Relaxed structures from a DFT study of Mn on Cd's site at the coherent twin boundary on (111) in CdTe (F-43m)

They can include metastable forms and reference structures, such as a clean host or a free molecule. Learned potentials proposed many of the starting structures, and made any amorphous part.

A guest at one site (Cd119MnTe120, net moment 5 μB), relaxed in r2SCAN:
240
Lattice="13.9106 -8.0313 0 0 16.0625 0 0 0 37.8799" pbc="T T T"
Te 6.955 -4.016 2.833
Te 11.592 -4.016 2.832
Te 0 0 2.832
Te 4.637 0 2.832
Te 9.274 0 2.836
Te 2.319 4.016 2.832
Te 6.955 4.016 2.833
Te 11.592 4.015 2.832
Te 0 8.031 2.833
Te 4.637 8.031 2.836
Te 9.274 8.031 2.832
Te 2.318 12.047 2.832
Cd 9.274 -5.354 3.78
Cd 2.319 -1.339 3.779
Cd 6.954 -1.339 3.782
Cd 11.593 -1.339 3.781
Cd 0 2.677 3.778
Cd 4.637 2.677 3.78
Cd 9.274 2.678 3.782
Cd 2.317 6.692 3.781
Cd 6.956 6.692 3.781
Cd 11.592 6.693 3.779
Cd 0 10.709 3.78
Cd 4.637 10.71 3.781
Te 9.274 -5.354 6.62
Te 2.318 -1.338 6.619
Te 6.952 -1.339 6.622
Te 11.595 -1.341 6.622
Te 0 2.676 6.619
Te 4.636 2.677 6.62
Te 9.274 2.68 6.622
Te 2.316 6.69 6.622
Te 6.958 6.692 6.622
Te 11.593 6.693 6.619
Te 0 10.709 6.62
Te 4.636 10.712 6.622
Cd 11.593 -6.693 7.572
Cd 4.633 -2.675 7.58
Cd 9.273 -2.676 7.569
Cd 2.317 1.338 7.572
Cd 6.956 1.339 7.57
Cd 11.592 1.338 7.57
Cd 0 5.349 7.58
Cd 4.638 5.355 7.57
Cd 9.278 5.357 7.58
Cd 2.318 9.369 7.569
Cd 6.954 9.37 7.57
Cd 0 13.387 7.572
Te 11.592 -6.693 10.417
Te 4.626 -2.671 10.427
Te 9.27 -2.676 10.415
Te 2.318 1.338 10.417
Te 6.958 1.341 10.415
Te 11.593 1.335 10.415
Te 0 5.342 10.427
Te 4.64 5.355 10.415
Te 9.284 5.36 10.427
Te 2.318 9.366 10.415
Te 6.953 9.372 10.415
Te 0 13.385 10.417
Cd 9.273 -5.354 11.36
Cd 2.308 -1.333 11.383
Cd 6.952 -1.337 11.362
Cd 11.591 -1.342 11.362
Cd 0 2.665 11.383
Cd 4.638 2.678 11.36
Cd 9.277 2.678 11.362
Cd 2.318 6.689 11.362
Cd 6.958 6.695 11.362
Cd 11.602 6.698 11.383
Cd 0 10.707 11.36
Cd 4.634 10.71 11.362
Te 9.274 -5.354 14.198
Te 11.593 -1.351 14.201
Te 2.247 -1.297 14.228
Te 6.944 -1.334 14.201
Te 0 2.594 14.228
Te 4.637 2.677 14.198
Te 9.283 2.684 14.201
Te 2.317 6.68 14.201
Te 6.966 6.697 14.201
Te 11.664 6.734 14.228
Te 0 10.709 14.198
Te 4.627 10.716 14.201
Cd 6.953 -4.015 15.142
Cd 11.606 -4.034 15.14
Mn 0 0 15.142
Cd 4.614 -0.003 15.14
Cd 9.273 0 15.14
Cd 2.304 3.997 15.14
Cd 6.957 4.017 15.142
Cd 11.6 4.037 15.14
Cd 0 8.029 15.142
Cd 4.637 8.031 15.14
Cd 9.296 8.028 15.14
Cd 2.31 12.068 15.14
Te 0 0 17.892
Te 6.956 -4.016 17.982
Te 11.594 -4.018 17.981
Te 4.634 -0.002 17.98
Te 9.273 0 17.981
Te 2.315 4.014 17.981
Te 6.954 4.015 17.982
Te 11.592 4.019 17.981
Te 0 8.032 17.982
Te 4.637 8.031 17.981
Te 9.276 8.03 17.981
Te 2.318 12.05 17.981
Cd 11.608 -6.702 18.908
Cd 4.637 -2.678 18.928
Cd 9.275 -2.678 18.926
Cd 2.303 1.33 18.909
Cd 6.953 1.337 18.926
Cd 11.592 1.341 18.926
Cd -0.001 5.355 18.928
Cd 4.634 5.353 18.926
Cd 9.272 5.353 18.928
Cd 2.318 9.372 18.926
Cd 6.957 9.368 18.926
Cd -0.001 13.404 18.909
Te 11.598 -6.697 21.751
Te 4.638 -2.678 21.768
Te 9.276 -2.678 21.766
Te 2.312 1.334 21.751
Te 6.953 1.337 21.766
Te 11.591 1.34 21.766
Te 0 5.355 21.768
Te 4.635 5.353 21.766
Te 9.273 5.354 21.768
Te 2.319 9.372 21.766
Te 6.956 9.368 21.766
Te 0 13.393 21.751
Cd 9.28 -5.359 22.704
Cd 2.318 -1.339 22.71
Cd 6.957 -1.34 22.713
Cd 11.592 -1.337 22.713
Cd 0 2.676 22.709
Cd 4.63 2.673 22.704
Cd 9.271 2.676 22.713
Cd 2.318 6.695 22.713
Cd 6.954 6.691 22.713
Cd 11.593 6.693 22.71
Cd 0 10.716 22.704
Cd 4.638 10.707 22.713
Te 9.276 -5.356 25.546
Te 2.318 -1.338 25.549
Te 0 2.676 25.549
Te 4.634 2.675 25.546
Te 11.592 6.693 25.549
Te 0 10.711 25.546
Te 6.956 -1.339 25.553
Te 11.592 -1.338 25.553
Te 9.273 2.677 25.553
Te 2.318 6.693 25.553
Te 6.954 6.692 25.553
Te 4.637 10.708 25.553
Cd 6.958 -4.018 26.501
Cd 11.592 -4.016 26.502
Cd 0 0 26.503
Cd 4.636 0 26.502
Cd 9.273 0 26.505
Cd 2.318 4.015 26.502
Cd 6.952 4.013 26.501
Cd 11.592 4.016 26.502
Cd 0 8.035 26.501
Cd 4.637 8.031 26.505
Cd 9.274 8.031 26.502
Cd 2.318 12.047 26.502
Te 6.956 -4.016 29.347
Te 11.592 -4.016 29.348
Te 0 0 29.348
Te 4.637 0 29.348
Te 9.274 0 29.35
Te 2.318 4.015 29.348
Te 6.954 4.015 29.347
Te 11.592 4.015 29.348
Te 0 8.032 29.347
Te 4.637 8.031 29.35
Te 9.274 8.031 29.348
Te 2.318 12.047 29.348
Cd 9.274 -5.354 30.297
Cd 2.318 -1.339 30.296
Cd 6.955 -1.339 30.296
Cd 11.593 -1.339 30.296
Cd 0 2.677 30.296
Cd 4.636 2.677 30.297
Cd 9.273 2.678 30.296
Cd 2.318 6.693 30.296
Cd 6.956 6.692 30.296
Cd 11.592 6.693 30.296
Cd 0 10.709 30.297
Cd 4.637 10.709 30.296
Te 9.273 -5.354 33.137
Te 2.318 -1.339 33.136
Te 6.955 -1.339 33.136
Te 11.592 -1.339 33.136
Te 0 2.677 33.136
Te 4.637 2.677 33.137
Te 9.274 2.677 33.136
Te 2.318 6.692 33.136
Te 6.955 6.693 33.136
Te 11.592 6.693 33.136
Te 0 10.708 33.137
Te 4.637 10.708 33.136
Cd 11.592 -6.693 34.083
Cd 4.637 -2.677 34.084
Cd 9.274 -2.677 34.084
Cd 2.318 1.338 34.083
Cd 6.956 1.338 34.084
Cd 11.592 1.338 34.084
Cd 0 5.354 34.084
Cd 4.637 5.355 34.084
Cd 9.274 5.354 34.084
Cd 2.319 9.369 34.084
Cd 6.955 9.37 34.084
Cd 0 13.385 34.083
Te 11.592 -6.693 36.924
Te 4.637 -2.677 36.924
Te 9.273 -2.677 36.925
Te 2.318 1.339 36.924
Te 6.956 1.338 36.925
Te 11.592 1.338 36.925
Te 0 5.354 36.924
Te 4.637 5.355 36.925
Te 9.274 5.354 36.924
Te 2.319 9.369 36.925
Te 6.955 9.37 36.925
Te 0 13.385 36.924
Cd 6.955 -4.016 37.872
Cd 11.592 -4.016 37.871
Cd 0 0 37.871
Cd 4.637 0 37.871
Cd 9.274 0 37.875
Cd 2.319 4.016 37.871
Cd 6.955 4.016 37.872
Cd 11.592 4.015 37.871
Cd 0 8.031 37.872
Cd 4.637 8.031 37.875
Cd 9.274 8.031 37.871
Cd 2.318 12.047 37.871

A guest at one site (Cd119MnTe120, net moment 5 μB), relaxed in r2SCAN:
240
Lattice="13.9106 -8.0313 0 0 16.0625 0 0 0 37.8799" pbc="T T T"
Cd 11.598 -4.019 0.004
Cd 6.95 4.013 0.003
Cd 2.319 12.053 0.003
Te 6.958 -4.017 2.832
Te 11.603 -4.022 2.845
Te 0 0 2.836
Te 4.637 0 2.836
Te 9.277 -0.002 2.832
Te 2.318 4.015 2.836
Te 6.945 4.01 2.845
Te 11.589 4.014 2.832
Te 0 8.035 2.832
Te 4.637 8.035 2.832
Te 9.271 8.029 2.832
Te 2.319 12.059 2.845
Cd 9.277 -5.356 3.779
Cd 2.319 -1.327 3.801
Cd 6.957 -1.339 3.776
Cd 11.596 -1.34 3.779
Cd 0.01 2.671 3.803
Cd 4.627 2.672 3.8
Cd 9.271 2.675 3.78
Cd 2.319 6.694 3.775
Cd 6.952 6.692 3.779
Cd 11.591 6.692 3.776
Cd 0 10.712 3.779
Cd 4.637 10.712 3.78
Te 9.286 -5.359 6.619
Te 2.318 -1.255 6.646
Te 6.957 -1.339 6.614
Te 11.603 -1.346 6.619
Te 0.072 2.636 6.648
Te 4.565 2.636 6.646
Te 9.262 2.672 6.619
Te 2.319 6.694 6.614
Te 6.944 6.685 6.619
Te 11.591 6.692 6.614
Te 0.001 10.722 6.619
Te 4.636 10.722 6.619
Cd 11.615 -6.691 7.562
Cd 4.623 -2.656 7.561
Cd 9.277 -2.678 7.564
Mn 2.319 1.339 7.569
Cd 6.932 1.341 7.562
Cd 11.592 1.339 7.562
Cd 0.01 5.334 7.562
Cd 4.626 5.333 7.562
Cd 9.271 5.353 7.564
Cd 2.319 9.373 7.564
Cd 6.955 9.37 7.562
Cd 0.013 13.405 7.563
Te 2.319 1.339 10.323
Te 11.595 -6.692 10.407
Te 4.635 -2.675 10.407
Te 9.273 -2.677 10.409
Te 6.953 1.34 10.407
Te 11.592 1.339 10.408
Te 0.001 5.352 10.408
Te 4.636 5.352 10.408
Te 9.274 5.355 10.409
Te 2.319 9.37 10.409
Te 6.956 9.37 10.408
Te 0.002 13.388 10.408
Cd 2.319 -1.321 11.34
Cd 0.016 2.668 11.339
Cd 4.622 2.669 11.34
Cd 9.275 -5.354 11.354
Cd 6.954 -1.338 11.353
Cd 11.593 -1.339 11.354
Cd 9.273 2.677 11.354
Cd 2.319 6.691 11.354
Cd 6.954 6.692 11.354
Cd 11.593 6.694 11.354
Cd 0 10.71 11.354
Cd 4.637 10.71 11.354
Te 9.275 -5.355 14.193
Te 2.319 -1.331 14.181
Te 6.956 -1.339 14.193
Te 11.594 -1.339 14.193
Te 0.007 2.673 14.18
Te 4.631 2.674 14.181
Te 9.273 2.676 14.193
Te 2.319 6.693 14.193
Te 6.954 6.692 14.193
Te 11.592 6.693 14.193
Te 0 10.71 14.193
Te 4.637 10.71 14.193
Cd 6.957 -4.016 15.14
Cd 11.599 -4.019 15.132
Cd 0 0 15.138
Cd 4.637 0 15.138
Cd 9.275 -0.001 15.14
Cd 2.318 4.016 15.138
Cd 6.949 4.012 15.132
Cd 11.591 4.016 15.14
Cd 0.001 8.033 15.14
Cd 4.636 8.033 15.14
Cd 9.273 8.03 15.14
Cd 2.319 12.054 15.132
Te 6.956 -4.016 17.98
Te 11.595 -4.017 17.974
Te 0.001 0 17.978
Te 4.637 0 17.978
Te 9.274 -0.001 17.98
Te 2.319 4.015 17.978
Te 6.953 4.014 17.974
Te 11.592 4.015 17.98
Te 0.001 8.032 17.98
Te 4.637 8.032 17.98
Te 9.274 8.031 17.98
Te 2.319 12.05 17.974
Cd 11.593 -6.693 18.926
Cd 4.637 -2.677 18.926
Cd 9.277 -2.679 18.925
Cd 2.319 1.338 18.926
Cd 6.955 1.339 18.926
Cd 11.592 1.338 18.927
Cd 0 5.354 18.926
Cd 4.637 5.354 18.926
Cd 9.271 5.352 18.925
Cd 2.319 9.373 18.925
Cd 6.956 9.37 18.927
Cd 0 13.386 18.926
Te 11.593 -6.693 21.766
Te 4.637 -2.677 21.766
Te 9.275 -2.678 21.765
Te 2.319 1.338 21.767
Te 6.955 1.338 21.766
Te 11.592 1.338 21.768
Te 0 5.354 21.766
Te 4.637 5.354 21.766
Te 9.273 5.353 21.766
Te 2.319 9.371 21.766
Te 6.956 9.37 21.768
Te 0 13.385 21.766
Cd 9.274 -5.355 22.714
Cd 2.319 -1.339 22.714
Cd 6.956 -1.339 22.712
Cd 11.593 -1.339 22.714
Cd 0 2.677 22.714
Cd 4.637 2.677 22.714
Cd 9.274 2.677 22.714
Cd 2.319 6.693 22.713
Cd 6.955 6.692 22.714
Cd 11.592 6.692 22.713
Cd 0 10.709 22.714
Cd 4.637 10.708 22.714
Te 9.274 -5.355 25.554
Te 2.319 -1.339 25.554
Te 6.956 -1.339 25.553
Te 11.592 -1.339 25.554
Te 0.001 2.677 25.554
Te 4.637 2.677 25.554
Te 9.274 2.677 25.555
Te 2.319 6.693 25.553
Te 6.955 6.692 25.554
Te 11.592 6.692 25.553
Te 0 10.708 25.554
Te 4.637 10.708 25.554
Cd 6.956 -4.016 26.506
Cd 11.593 -4.016 26.506
Cd 0 -0.001 26.507
Cd 4.638 -0.001 26.506
Cd 9.274 -0.001 26.506
Cd 2.319 4.016 26.507
Cd 6.955 4.015 26.506
Cd 11.592 4.016 26.506
Cd 0 8.031 26.506
Cd 4.637 8.031 26.506
Cd 9.274 8.031 26.506
Cd 2.319 12.047 26.506
Te 6.956 -4.016 29.352
Te 11.593 -4.016 29.351
Te 0 -0.001 29.352
Te 4.638 -0.001 29.352
Te 9.274 -0.001 29.352
Te 2.319 4.016 29.352
Te 6.955 4.015 29.351
Te 11.592 4.016 29.352
Te 0.001 8.031 29.352
Te 4.637 8.031 29.352
Te 9.274 8.031 29.352
Te 2.319 12.047 29.351
Cd 9.274 -5.354 30.299
Cd 2.319 -1.339 30.3
Cd 6.956 -1.339 30.302
Cd 11.593 -1.339 30.299
Cd 0 2.677 30.3
Cd 4.637 2.677 30.3
Cd 9.274 2.677 30.299
Cd 2.319 6.693 30.302
Cd 6.955 6.692 30.299
Cd 11.592 6.692 30.302
Cd 0 10.708 30.299
Cd 4.637 10.708 30.299
Te 9.275 -5.355 33.139
Te 2.319 -1.339 33.14
Te 6.957 -1.34 33.142
Te 11.593 -1.339 33.139
Te 0 2.677 33.14
Te 4.637 2.677 33.14
Te 9.273 2.677 33.139
Te 2.319 6.694 33.142
Te 6.955 6.692 33.139
Te 11.591 6.692 33.142
Te 0 10.709 33.139
Te 4.637 10.709 33.139
Cd 11.592 -6.693 34.088
Cd 4.637 -2.677 34.088
Cd 9.276 -2.678 34.089
Cd 2.319 1.338 34.087
Cd 6.955 1.338 34.088
Cd 11.592 1.338 34.084
Cd 0 5.354 34.088
Cd 4.637 5.354 34.088
Cd 9.272 5.353 34.089
Cd 2.319 9.372 34.089
Cd 6.956 9.37 34.084
Cd 0 13.385 34.088
Te 11.592 -6.693 36.928
Te 4.637 -2.677 36.928
Te 9.279 -2.68 36.93
Te 2.319 1.338 36.927
Te 6.955 1.338 36.928
Te 11.592 1.338 36.924
Te 0.001 5.355 36.928
Te 4.636 5.354 36.928
Te 9.268 5.351 36.93
Te 2.318 9.376 36.93
Te 6.955 9.37 36.924
Te -0.001 13.386 36.929
Cd 6.957 -4.016 37.872
Cd 0 0 37.875
Cd 4.637 0 37.875
Cd 9.275 -0.001 37.872
Cd 2.318 4.015 37.875
Cd 11.59 4.015 37.872
Cd 0.001 8.033 37.872
Cd 4.636 8.033 37.872
Cd 9.273 8.03 37.872

A guest at one site (Cd119MnTe120, net moment 5 μB), relaxed in r2SCAN:
240
Lattice="13.9106 -8.0313 0 0 16.0625 0 0 0 37.8799" pbc="T T T"
Te 6.956 -4.012 2.836
Te 11.594 -4.018 2.836
Te -0.001 0 2.834
Te 4.637 -0.001 2.832
Te 9.274 0 2.834
Te 2.317 4.017 2.832
Te 6.956 4.017 2.832
Te 11.589 4.014 2.836
Te 0.003 8.031 2.836
Te 4.637 8.032 2.834
Te 9.27 8.031 2.836
Te 2.317 12.05 2.836
Cd 9.274 -5.354 3.781
Cd 2.318 -1.334 3.786
Cd 6.955 -1.334 3.786
Cd 11.593 -1.339 3.779
Cd 0.003 2.675 3.786
Cd 4.637 2.677 3.771
Cd 9.27 2.675 3.786
Cd 2.322 6.691 3.786
Cd 6.952 6.691 3.786
Cd 11.591 6.692 3.779
Cd 0 10.709 3.781
Cd 4.637 10.71 3.779
Te 9.274 -5.354 6.622
Te 2.319 -1.331 6.627
Te 6.955 -1.331 6.627
Te 11.593 -1.339 6.618
Te 0.007 2.673 6.627
Te 4.637 2.677 6.61
Te 9.267 2.673 6.627
Te 2.325 6.689 6.627
Te 6.949 6.689 6.627
Te 11.591 6.692 6.619
Te 0 10.709 6.622
Te 4.637 10.71 6.618
Cd 11.594 -6.693 7.57
Cd 4.637 -2.676 7.569
Cd 9.274 -2.675 7.57
Cd 2.328 1.344 7.59
Cd 6.945 1.345 7.59
Cd 11.591 1.338 7.57
Cd 4.637 5.344 7.589
Cd 0.001 5.353 7.569
Cd 9.273 5.354 7.569
Cd 2.32 9.369 7.57
Cd 6.954 9.369 7.57
Cd 0 13.387 7.57
Te 11.603 -6.689 10.415
Te 4.637 -2.676 10.413
Te 9.265 -2.67 10.415
Te 11.581 1.342 10.415
Te 2.388 1.379 10.441
Te 6.885 1.379 10.44
Te 4.637 5.273 10.44
Te 0.001 5.354 10.413
Te 9.273 5.354 10.413
Te 2.321 9.358 10.415
Te 6.953 9.358 10.415
Te 0.009 13.393 10.415
Cd 9.274 -5.354 11.354
Cd 2.326 -1.318 11.354
Cd 6.948 -1.318 11.355
Cd 11.591 -1.338 11.358
Cd 0.022 2.674 11.354
Mn 4.637 2.677 11.351
Cd 9.252 2.674 11.354
Cd 2.334 6.675 11.354
Cd 6.941 6.676 11.354
Cd 11.593 6.693 11.358
Cd 0 10.708 11.354
Cd 4.637 10.707 11.358
Te 4.638 2.677 14.102
Te 9.274 -5.354 14.194
Te 2.319 -1.335 14.194
Te 6.956 -1.335 14.194
Te 11.594 -1.339 14.197
Te 0.003 2.675 14.194
Te 9.271 2.675 14.194
Te 2.322 6.691 14.194
Te 6.953 6.691 14.194
Te 11.591 6.692 14.197
Te 0 10.708 14.194
Te 4.637 10.71 14.197
Cd 6.956 -4.013 15.139
Cd 11.594 -4.018 15.14
Cd 0 -0.001 15.142
Cd 4.637 0.019 15.121
Cd 9.275 -0.001 15.142
Cd 2.335 4.005 15.12
Cd 6.94 4.006 15.121
Cd 11.59 4.014 15.14
Cd 0.003 8.03 15.139
Cd 4.637 8.032 15.142
Cd 9.271 8.031 15.14
Cd 2.318 12.049 15.14
Te 6.956 -4.014 17.979
Te 11.594 -4.018 17.979
Te -0.001 -0.001 17.982
Te 4.637 0.008 17.963
Te 9.275 -0.001 17.982
Te 2.326 4.011 17.963
Te 6.949 4.011 17.963
Te 11.591 4.014 17.98
Te 0.003 8.03 17.979
Te 4.637 8.032 17.982
Te 9.272 8.03 17.98
Te 2.318 12.049 17.98
Cd 4.637 -2.669 18.917
Cd 9.276 -2.678 18.927
Cd 2.32 1.339 18.923
Cd 6.955 1.338 18.923
Cd 11.594 1.337 18.927
Cd 0.008 5.35 18.917
Cd 9.267 5.35 18.917
Cd 4.637 5.353 18.923
Cd 13.909 5.353 18.927
Cd 2.319 9.372 18.927
Cd 6.955 9.372 18.927
Cd 11.591 9.368 18.927
Te 11.592 -6.694 21.767
Te 4.637 -2.674 21.759
Te 9.275 -2.678 21.767
Te 2.319 1.338 21.763
Te 6.955 1.339 21.763
Te 11.593 1.337 21.767
Te 0.003 5.352 21.759
Te 4.637 5.353 21.763
Te 9.271 5.352 21.759
Te 2.319 9.37 21.767
Te 6.955 9.371 21.767
Te -0.001 13.385 21.767
Cd 9.274 -5.354 22.715
Cd 2.319 -1.339 22.711
Cd 6.955 -1.338 22.711
Cd 11.596 -1.341 22.711
Cd 0.001 2.677 22.711
Cd 4.637 2.677 22.712
Cd 9.273 2.677 22.711
Cd 2.319 6.692 22.711
Cd 6.955 6.692 22.711
Cd 11.589 6.69 22.711
Cd 0 10.708 22.715
Cd 4.637 10.712 22.711
Te 9.274 -5.354 25.554
Te 2.318 -1.339 25.552
Te 6.955 -1.339 25.552
Te 11.593 -1.34 25.551
Te 0 2.677 25.552
Te 4.637 2.677 25.552
Te 9.274 2.677 25.552
Te 2.319 6.692 25.551
Te 6.955 6.692 25.552
Te 11.591 6.692 25.552
Te 0 10.708 25.554
Te 4.637 10.71 25.551
Cd 6.955 -4.015 26.505
Cd 11.593 -4.016 26.505
Cd -0.001 -0.001 26.503
Cd 4.637 0 26.504
Cd 9.275 -0.001 26.503
Cd 2.318 4.015 26.504
Cd 6.955 4.015 26.504
Cd 11.591 4.015 26.505
Cd 0 8.031 26.505
Cd 4.637 8.032 26.502
Cd 9.273 8.031 26.505
Cd 2.318 12.047 26.505
Te 0 0 29.349
Te 4.637 0 29.35
Te 9.274 0 29.349
Te 2.318 4.016 29.35
Te 6.955 4.016 29.35
Te 4.637 8.031 29.348
Te 6.955 -4.016 29.35
Te 11.592 -4.016 29.35
Te 11.592 4.016 29.35
Te 0 8.031 29.35
Te 9.274 8.031 29.35
Te 2.318 12.047 29.35
Cd 9.274 -5.354 30.298
Cd 2.318 -1.338 30.298
Cd 6.956 -1.338 30.298
Cd 11.592 -1.338 30.298
Cd 0 2.677 30.298
Cd 4.637 2.677 30.297
Cd 9.274 2.677 30.298
Cd 2.319 6.693 30.298
Cd 6.955 6.693 30.298
Cd 11.592 6.693 30.298
Cd 0 10.708 30.298
Cd 4.637 10.708 30.298
Te 9.273 -5.354 33.138
Te 2.318 -1.339 33.138
Te 6.955 -1.339 33.138
Te 11.591 -1.338 33.138
Te -0.001 2.677 33.138
Te 4.637 2.677 33.137
Te 9.274 2.677 33.138
Te 2.318 6.693 33.138
Te 6.955 6.693 33.138
Te 11.593 6.693 33.138
Te 0 10.708 33.138
Te 4.637 10.708 33.138
Cd 11.592 -6.693 34.086
Cd 4.637 -2.678 34.085
Cd 9.274 -2.677 34.086
Cd 2.318 1.339 34.085
Cd 6.955 1.339 34.085
Cd 11.592 1.339 34.086
Cd -0.001 5.355 34.084
Cd 4.637 5.354 34.085
Cd 9.274 5.355 34.085
Cd 2.318 9.37 34.086
Cd 6.955 9.37 34.086
Cd 0 13.385 34.086
Te 11.591 -6.693 36.927
Te 4.637 -2.678 36.925
Te 9.274 -2.677 36.927
Te 2.318 1.339 36.925
Te 6.955 1.339 36.925
Te 11.593 1.338 36.927
Te -0.001 5.355 36.925
Te 4.637 5.354 36.925
Te 9.274 5.355 36.925
Te 2.318 9.371 36.927
Te 6.955 9.371 36.927
Te -0.001 13.385 36.927
Cd 6.955 -4.014 37.875
Cd 11.593 -4.016 37.875
Cd 0 0 37.873
Cd 4.637 -0.001 37.871
Cd 9.273 0 37.873
Cd 2.317 4.016 37.871
Cd 6.956 4.016 37.871
Cd 11.591 4.015 37.876
Cd 0.001 8.031 37.875
Cd 4.637 8.031 37.873
Cd 9.272 8.031 37.876
Cd 2.318 12.048 37.876
